Relaxed structures: amorphous Al40Hf36Nb24 oxide

A learned potential made each cell by melting and quenching, and DFT then relaxed it at 0 K.

A cell of the glass, with its volume free (Al14Hf12Nb8O65), relaxed in r2SCAN+rVV10:
99
Lattice="10.7862 0 0 0 10.7862 0 0 0 10.7862" pbc="T T T"
Al 9.915 8.933 0.246
Nb 1.852 6.84 0.427
O 6.295 9.417 0.463
Nb 9.736 1.712 0.586
O 10.496 10.449 0.929
Nb 6.622 0.359 1.045
Al 6.927 7.866 0.982
O 0.024 3.048 1.237
O 9.551 5.511 1.18
O 8.687 8.182 1.351
O 7.023 4.395 1.504
O 1.502 5.147 1.46
O 8.015 1.933 1.665
Hf 2.222 3.084 1.676
Hf 5.2 5.433 1.67
O 3.457 6.679 1.807
O 1.227 8.143 1.857
O 2.057 1.156 2.086
O 4.024 3.711 2.374
O 6.042 7.191 2.366
O 5.281 0.531 2.463
Hf 1.061 10.324 2.518
Al 7.656 3.296 2.728
O 7.666 10.486 2.669
Hf 10.764 4.972 2.793
O 10.212 1.136 2.941
Al 8.986 8.009 3.128
O 2.956 9.609 3.25
Hf 2.621 7.548 3.407
O 1.126 3.394 3.541
O 10.09 9.323 3.571
Al 9.099 10.77 3.65
O 9.076 3.876 3.676
O 5.578 5.094 3.671
O 9.724 6.547 3.71
O 6.46 2.508 3.758
Al 4.119 0.038 3.899
Al 6.621 0.67 3.859
Al 4.861 3.365 3.993
O 1.323 6.099 3.995
Al 0.399 1.96 4.203
O 7.585 8.044 4.165
O 3.903 1.797 4.445
O 1.113 0.358 4.503
Nb 6.152 6.923 4.519
O 4.031 6.953 4.67
O 5.668 10.25 4.666
O 8.145 0.697 4.936
O 1.81 8.24 5.403
Al 9.285 3.812 5.46
Hf 0.029 6.876 5.469
O 10.335 2.385 5.709
O 7.017 5.771 5.684
O 4.883 3.683 5.845
O 3.634 10.44 5.852
O 5.547 8.009 6.059
O 10.111 5.145 6.227
Hf 1.694 10.259 6.166
O 7.817 3.279 6.253
Al 7.715 1.506 6.448
O 5.982 1.292 6.499
Hf 4.001 1.856 6.524
Al 6.426 4.334 6.464
O 9.833 8.236 6.485
Hf 3.555 7.617 6.615
Hf 5.596 9.96 6.8
O 1.966 1.397 6.938
O 0.903 6.74 7.433
O 0.103 10.453 7.435
O 3.593 5.935 7.617
Hf 0.037 1.696 7.732
O 8.791 1.288 7.807
O 7.232 10.014 7.772
O 2.078 8.954 7.905
O 4.331 0.506 8.143
O 0.643 3.558 8.07
O 4.532 8.692 8.084
O 6.164 4.636 8.202
Hf 10.769 8.568 8.175
O 3.864 2.966 8.351
Nb 0.176 5.269 8.408
Nb 4.419 4.711 8.771
Al 8.352 10.69 8.866
O 9.297 5.725 9.135
Al 3.281 9.089 9.233
O 9.306 9.294 9.399
O 10.593 1.434 9.724
Nb 3.817 1.312 9.819
O 1.409 5.54 9.767
O 3.145 7.64 10.202
O 0.368 7.894 10.252
O 3.066 10.459 10.302
O 8.706 3.295 10.397
O 8.062 0.533 10.473
O 2.648 2.549 10.58
O 4.398 4.932 10.574
O 5.424 1.465 10.714
Nb 8.294 5.046 10.755
O 6.826 6.417 10.774

A cell of the glass, with its volume free (Al14Hf13Nb8O67), relaxed in r2SCAN+rVV10:
102
Lattice="10.6004 0 0 0 10.6004 0 0 0 10.6004" pbc="T T T"
O 3.183 3.702 0.07
Hf 4.365 5.448 0.094
O 2.296 5.977 0.119
Al 2.811 1.941 0.241
O 8.919 10.175 0.207
Hf 10.287 1.048 0.275
Al 1.449 4.342 0.317
O 6.821 8.162 0.42
Al 2.192 7.657 0.609
O 1.124 2.581 0.832
O 9.098 7.465 0.929
O 3.961 7.762 0.891
O 5.411 0.188 1.083
O 9.011 2.316 1.202
O 0.125 4.982 1.342
Hf 7.063 1.655 1.546
O 6.536 3.515 1.77
O 3.134 1.338 1.916
O 1.018 7.705 1.855
O 0.594 0.363 1.982
Al 9.729 3.679 2.013
O 5.074 5.879 1.989
Hf 7.847 8.806 1.989
Hf 9.893 6.553 2.556
O 8.656 4.859 2.68
O 8.027 0.125 2.796
O 2.262 3.898 2.8
O 3.019 9.134 2.765
Hf 4.441 0.07 2.917
Nb 4.291 7.488 3.015
O 5.638 8.849 2.954
Nb 1.567 2.036 3.065
Hf 6.698 5.025 3.057
Hf 0.922 9.351 3.101
O 5.934 1.396 3.24
O 7.609 7.125 3.157
O 9.669 8.583 3.15
O 10.513 2.849 3.365
O 2.646 6.586 3.744
O 1.494 0.45 4.281
O 0.038 5.86 4.329
O 5.822 3.772 4.401
O 5.439 6.293 4.408
Hf 1.703 4.641 4.546
Al 8.073 0.156 4.558
O 4.221 0.845 4.853
Al 5.625 2.041 4.864
O 2.222 2.674 4.869
O 4.013 8.312 4.976
O 1.243 8.766 5.121
O 7.794 5.566 5.183
Nb 7.001 7.406 5.248
O 7.318 9.311 5.257
O 9.637 10.394 5.377
O 7.29 1.508 5.461
Al 4.905 4.685 5.577
Nb 2.539 7.453 5.588
O 3.238 5.328 5.741
Al 0.893 10.485 5.905
O 8.968 7.634 6.029
Al 3.095 1.672 6.064
O 4.515 2.852 6.248
O 0.385 4.134 6.208
Hf 9.544 5.59 6.204
O 0.41 1.442 6.63
O 5.964 7.438 6.742
O 0.853 6.57 6.769
O 2.554 0.045 6.912
Nb 9.166 9.274 6.955
Al 7.774 1.905 7.124
O 5.606 4.999 7.21
O 8.773 3.393 7.365
O 3.194 7.535 7.431
O 0.337 9.5 7.504
O 2.451 2.61 7.652
Nb 0.465 2.877 7.731
O 8.289 0.328 7.761
Al 4.726 6.539 7.759
O 6.372 2.572 7.941
O 8.339 5.974 7.853
Hf 4.34 3.318 8.316
Hf 7.254 4.395 8.5
O 3.494 5.263 8.503
Hf 1.634 6.27 8.565
O 8.428 8.626 8.635
Nb 2.296 9.872 8.715
O 10.161 1.989 9.139
O 0.963 4.367 9.105
O 6.126 9.755 9.165
O 10.37 6.649 9.384
O 5.195 6.903 9.403
Al 7.799 10.275 9.402
O 4.117 1.649 9.574
O 1.716 8.228 9.576
O 3.868 9.588 9.559
O 5.575 4.206 9.728
Nb 8.64 6.926 9.757
O 1.705 0.541 9.945
Al 5.416 0.564 9.941
O 7.054 1.276 10.123
O 7.915 5.263 10.218
Al 5.295 8.48 10.197

A cell of the glass, with its volume free (Al13Hf12Nb9O66), relaxed in r2SCAN+rVV10:
100
Lattice="10.74 0 0 0 10.74 0 0 0 10.74" pbc="T T T"
O 6.641 2.096 0.029
Hf 5.239 0.619 0.109
O 8.986 0.885 0.056
O 4.043 3.434 0.115
Hf 2.069 3.13 0.297
O 6.528 9.987 0.297
O 0.811 4.864 0.371
O 3.514 10.273 0.705
O 7.726 6.753 0.867
Al 8.055 10.446 0.966
Al 0.216 8.731 1.071
O 9.189 9.098 1.077
Hf 5.819 3.463 1.492
O 3.455 7.488 1.527
O 7.94 3.589 1.567
Al 0.526 5.575 1.946
O 4.975 1.624 1.996
O 10.53 7.137 2.031
O 1.79 2.658 2.181
O 4.895 5.111 2.241
O 1.276 9.39 2.303
Hf 3.314 9.182 2.443
O 10.22 4.246 2.518
O 7.604 0.358 2.601
Hf 8.602 7.749 2.578
O 2.028 5.471 2.847
Nb 8.457 4.156 3.349
O 6.92 8.291 3.36
O 5.018 9.902 3.36
Nb 3.731 5.752 3.494
O 0.104 0.759 3.621
Nb 5.639 0.893 3.647
O 6.474 3.328 3.55
Hf 0.536 2.769 3.681
O 8.469 6.004 3.704
O 9.612 9.262 3.738
Al 0.646 9.824 3.945
O 9.22 2.524 4.035
O 3.984 7.581 4.004
Hf 8.875 0.444 4.177
O 2.516 9.623 4.422
O 0.313 4.599 4.777
O 4.397 1.339 4.879
O 7.06 1.335 4.949
O 3.904 4.558 4.89
Hf 5.724 8.297 4.88
Al 6.69 3.044 5.335
O 6.026 6.305 5.258
O 7.925 4.273 5.463
O 1.087 2.233 5.575
O 1.651 7.141 5.758
O 0.593 9.727 5.751
O 7.513 8.206 6.042
O 5.76 10.046 6.044
Nb 7.709 6.193 6.103
O 8.93 0.076 6.176
Nb 0.527 5.668 6.2
Nb 2.463 8.88 6.193
O 9.651 6.584 6.411
O 5.492 2.963 6.571
Al 3.937 3.902 6.565
O 2.15 4.563 6.757
O 4.129 7.986 6.848
Hf 4.808 0.975 7.017
Al 10.375 10.294 7.078
O 3.145 2.348 7.232
O 3.087 10.451 7.204
Nb 1.224 2.579 7.336
Nb 7.408 9.843 7.306
O 10.506 3.942 7.421
O 7.354 5.937 7.84
O 6.709 0.728 7.855
O 1.328 8.995 7.94
O 0.258 0.949 8.083
O 4.191 4.781 8.095
O 9.302 9.295 8.14
O 0.932 6.215 8.333
Al 2.46 5.21 8.443
Al 4.922 7.922 8.479
O 6.424 8.817 8.47
Hf 10.68 7.996 9.015
O 4.311 0.625 9.08
O 1.656 3.721 9.05
Hf 2.546 10.299 9.333
Hf 10.397 4.651 9.405
O 9.378 6.531 9.529
O 5.534 6.616 9.503
O 3.555 8.49 9.476
O 8.414 4.252 9.782
Al 4.661 4.969 9.806
Al 10.651 0.95 10.018
O 3.083 5.782 10.024
Nb 7.423 6.012 9.968
O 1.739 1.3 10.215
O 10.264 2.739 10.224
O 0.406 9.911 10.22
O 6.187 4.659 10.623
O 1.138 7.686 10.648
Al 8.4 2.657 10.728
Al 2.868 7.354 10.666

A cell of the glass, with its volume free (Al14Hf12Nb8O65), relaxed in r2SCAN+rVV10:
99
Lattice="10.4371 0 0 0 10.4371 0 0 0 10.4371" pbc="T T T"
O 7.535 7.85 0.375
O 9.541 6.677 0.638
O 0.897 2.232 0.721
Hf 7.303 0.964 0.847
O 8.558 2.608 0.834
Al 1.431 0.537 0.875
Al 3.911 10.35 0.875
O 5.253 4.36 1.02
O 2.174 4.677 0.956
O 5.014 7.515 1.252
O 2.502 9.43 1.285
Nb 0.942 6.243 1.387
O 3.145 1.398 1.522
Al 10.09 3.233 1.476
O 5.499 0.032 1.58
Nb 3.452 3.475 1.555
O 8.469 9.93 1.594
Nb 8.667 8.113 2.011
Hf 5.599 5.959 2.324
O 0.155 7.978 2.348
O 10.434 4.736 2.462
O 7.564 6.481 2.511
O 2.284 6.823 2.728
O 1.115 0.379 2.754
O 6.919 1.614 2.813
O 9.795 2.261 3.037
O 3.993 4.81 3.044
O 2.04 3.065 3.15
Hf 1.94 8.826 3.172
Al 5.402 0.689 3.271
Al 2.646 1.404 3.335
O 4.437 2.234 3.398
O 3.573 10.326 3.713
O 6.488 4.604 3.775
Al 8.244 2.01 3.857
O 8.199 8.394 3.855
Al 10.423 0.477 4.16
O 5.224 6.824 4.213
Hf 0.392 3.663 4.258
Al 5.065 3.665 4.257
O 8.693 0.43 4.566
Hf 3.252 6.107 4.636
Hf 7.459 6.424 4.628
O 5.867 10.11 4.653
O 0.672 9.373 4.763
O 1.376 5.413 4.906
O 8.554 3.291 4.985
O 2.921 8.217 4.957
O 0.934 1.7 5.068
Al 7.516 9.533 5.185
O 9.314 5.929 5.326
O 3.787 4.194 5.414
Al 4.234 9.527 5.35
O 5.816 2.781 5.706
O 7.063 7.923 5.933
Al 7.289 3.69 6.133
O 2.908 0.013 6.248
O 0.32 3.702 6.338
O 6.765 5.379 6.31
Al 1.564 9.074 6.294
Nb 0.193 5.619 6.598
O 3.648 6.395 6.649
O 1.021 7.326 6.836
Al 0.826 1.982 6.854
O 4.85 8.943 6.949
O 7.626 10.349 6.883
Hf 4.257 3.201 7.056
Hf 5.553 7.015 7.054
O 0.446 0.099 7.222
O 2.481 2.309 7.55
O 7.663 2.756 7.617
O 4.933 1.274 7.776
Nb 6.813 0.939 8.134
O 9.343 5.539 8.092
O 2.258 8.904 8.091
Nb 3.268 0.123 8.203
O 1.706 5.018 8.224
O 5.113 4.385 8.296
O 0.056 2.42 8.442
Hf 2.546 6.871 8.395
O 6.874 7.245 8.602
O 9.32 8.303 8.669
Nb 9.863 10.041 8.79
O 4.447 7.069 8.956
O 8.594 0.996 9.297
Hf 8.78 3.215 9.337
Hf 1.592 3.316 9.482
Nb 8.441 6.573 9.46
O 2.25 0.841 9.574
O 6.656 10.134 9.585
O 4.257 9.756 9.693
Al 5.82 3.967 9.834
O 7.454 4.869 9.803
O 6.473 2.313 9.859
Hf 5.679 8.267 10.017
O 3.579 3.104 10.109
O 10.277 4.255 10.293
O 1.648 6.918 10.274
O 0.217 10.007 10.392

A cell of the glass, with its volume free (Al14Hf13Nb8O67), relaxed in r2SCAN+rVV10:
102
Lattice="10.6839 0 0 0 10.6839 0 0 0 10.6839" pbc="T T T"
Al 8.248 5.042 0.006
O 7.938 6.845 0.021
O 5.869 2.505 0.139
O 0.655 8.54 0.068
O 3.223 2.973 0.53
O 0.42 2.928 0.62
Al 0.233 10.101 0.673
O 1.788 5.431 0.875
O 8.592 2.545 0.964
Hf 9.672 7.468 0.993
O 3.382 8.285 0.988
O 9.756 5.298 1.123
O 7.196 4.665 1.41
O 6.114 8.765 1.431
Al 4.373 9.661 1.486
O 3.611 0.747 1.63
Hf 6.457 6.696 1.601
O 4.132 5.753 1.724
O 9.568 9.521 1.691
Al 6.938 2.747 1.771
O 0.915 0.322 2.045
Hf 1.908 2.196 1.971
O 6.476 0.968 2.214
Hf 2.283 6.939 2.254
Hf 9.645 3.779 2.494
O 0.33 7.193 2.516
O 8.385 7.197 2.578
Al 6.701 9.954 2.59
O 5.618 3.237 2.918
O 0.728 3.32 3.196
Al 10.303 10.247 3.18
O 4.962 9.907 3.254
Hf 4.736 1.418 3.42
O 3.232 2.872 3.355
Hf 4.281 4.662 3.391
O 8.092 2.842 3.462
O 5.819 6.445 3.496
O 2.648 8.448 3.582
O 2.396 5.555 3.768
O 9.834 5.196 3.939
Al 9.695 7.06 3.935
O 7.717 9.663 3.917
O 10.116 0.837 4.313
O 10.227 8.9 4.342
O 3.247 0.498 4.56
Nb 3.582 9.396 4.824
Hf 0.899 4.807 5.048
O 5.77 1.568 5.177
O 4.815 5.043 5.231
Nb 7.472 2.932 5.296
O 7.333 4.767 5.309
Hf 6.396 6.513 5.422
O 0.329 6.881 5.374
O 8.467 7.25 5.459
O 4.964 8.226 5.671
Nb 8.367 9.748 5.653
O 0.849 2.935 5.797
Al 0.553 8.612 5.939
O 8.076 0.829 6.066
Hf 10.273 1.342 6.198
O 9.027 3.001 6.162
O 2.2 9.183 6.177
O 2.35 4.823 6.648
O 10.07 9.897 6.591
Al 5.038 1.514 6.836
O 3.676 2.61 6.782
O 7.091 9.151 6.85
O 1.452 0.84 6.956
Hf 4.277 4.588 7.049
O 10.283 4.993 6.996
O 4.336 10.451 6.965
O 6.159 3.121 7.074
Nb 9.601 6.619 7.104
Al 5.411 9.021 7.233
O 5.67 6.11 7.344
Hf 1.82 2.82 7.566
O 0.349 7.851 7.663
Al 2.584 10.419 7.672
O 8.088 6.826 8.127
O 10.627 2.332 8.343
O 5.301 1.412 8.651
O 5.338 8.235 8.774
Al 6.445 6.619 8.938
O 2.509 9.144 8.878
O 2.763 1.257 9.046
O 7.986 1.903 9.012
Nb 6.47 3.03 9.024
O 4.582 4.059 9.026
O 1.938 4.202 9.185
Al 1.294 7.789 9.21
O 7.081 4.778 9.314
O 2.866 6.803 9.509
O 9.461 4.158 9.681
O 0.014 6.489 9.698
Al 3.875 8.372 9.836
Nb 9.623 2.089 9.933
O 10.3 0.394 10.118
Nb 4.147 1.406 10.304
Nb 0.527 4.762 10.257
O 5.386 6.353 10.421
O 4.489 10.19 10.425
Hf 3.656 5.152 10.457

A cell of the glass, with its volume free (Al14Hf12Nb8O65), relaxed in r2SCAN+rVV10:
99
Lattice="10.6501 0 0 0 10.6501 0 0 0 10.6501" pbc="T T T"
O 3.133 1.438 0.237
O 8.069 2.107 0.25
Hf 9.432 0.565 0.741
Nb 0.408 5.244 0.737
O 9.857 9.21 0.675
O 5.227 5.964 0.831
Hf 1.207 8.856 0.845
Al 1.498 1.932 0.871
O 9.479 4.429 0.899
O 3.642 9.81 1.019
Hf 4.587 7.904 1.117
O 2.625 7.289 1.189
O 6.402 8.847 1.285
O 4.721 3.152 1.365
Al 8.387 3.243 1.542
O 1.451 3.706 1.457
O 0.709 0.392 1.646
O 8.225 6.898 1.596
Al 3.822 0.716 1.916
O 8.195 0.037 2.203
Nb 5.242 4.756 2.173
O 7.146 4.219 2.256
O 0.484 6.199 2.327
O 2.444 1.831 2.502
Al 6.623 10.06 2.519
O 5.465 0.818 2.649
O 9.289 2.178 2.618
O 3.38 5.134 2.854
O 1.334 8.811 2.885
O 4.204 8.05 3.109
Nb 7.828 6.179 3.234
Hf 2.177 6.917 3.198
O 3.291 10.499 3.386
Nb 2.428 3.508 3.53
Hf 1.354 0.251 3.642
O 5.988 5.92 3.593
Hf 8.49 0.983 4.08
O 4.111 2.964 4.138
O 9.124 5.072 4.23
Al 5.234 1.552 4.334
O 7.987 7.614 4.336
O 7.002 10.036 4.254
O 1.421 4.975 4.389
O 10.154 10.547 4.474
O 1.23 2.186 4.658
Hf 3.794 9.157 4.769
O 6.847 2.036 4.859
O 2.773 7.407 5.086
O 0.124 7.41 5.206
O 1.831 9.884 5.434
O 4.458 0.432 5.453
Nb 10.439 5.561 5.456
Al 7.222 8.711 5.511
O 9.107 2.018 5.825
O 5.423 8.7 5.895
Al 0.164 2.286 6.135
Hf 10.595 9.312 6.105
O 8.498 9.586 6.445
O 0.186 3.987 6.494
Al 7.417 2.37 6.596
Al 2.201 7.307 6.712
O 3.549 4.26 6.824
O 7.031 7.376 6.848
O 5.456 2.206 7.048
Al 4.525 0.73 7.134
O 9.369 6.042 7.065
O 7.15 4.066 7.212
O 1.343 5.908 7.207
O 3.689 7.491 7.522
O 1.018 8.317 7.541
O 1.224 2.141 7.574
O 10.463 0.057 7.694
Nb 5.393 8.023 7.844
Hf 1.848 4.037 7.933
Nb 5.074 3.964 7.893
O 7.717 1.213 7.966
Hf 7.598 5.919 8.078
O 5.198 10.008 8.078
O 3.084 0.634 8.189
O 5.506 5.771 8.236
Al 8.741 10.252 8.151
Hf 10.573 6.888 8.607
Al 1.17 0.715 8.703
O 9.301 8.523 8.736
O 3.531 3.529 9.194
O 6.698 7.708 9.301
O 5.995 3.093 9.49
O 0.833 4.881 9.476
Al 7.021 1.457 9.616
O 8.809 6.239 9.644
Nb 3.844 10.262 9.711
O 4.313 8.425 9.753
O 1.82 9.955 9.812
O 8.103 10.43 9.903
O 0.388 1.587 10.145
O 5.355 0.853 10.173
Al 4.507 2.557 10.372
O 0.507 7.161 10.518
Hf 8.222 8.129 10.547
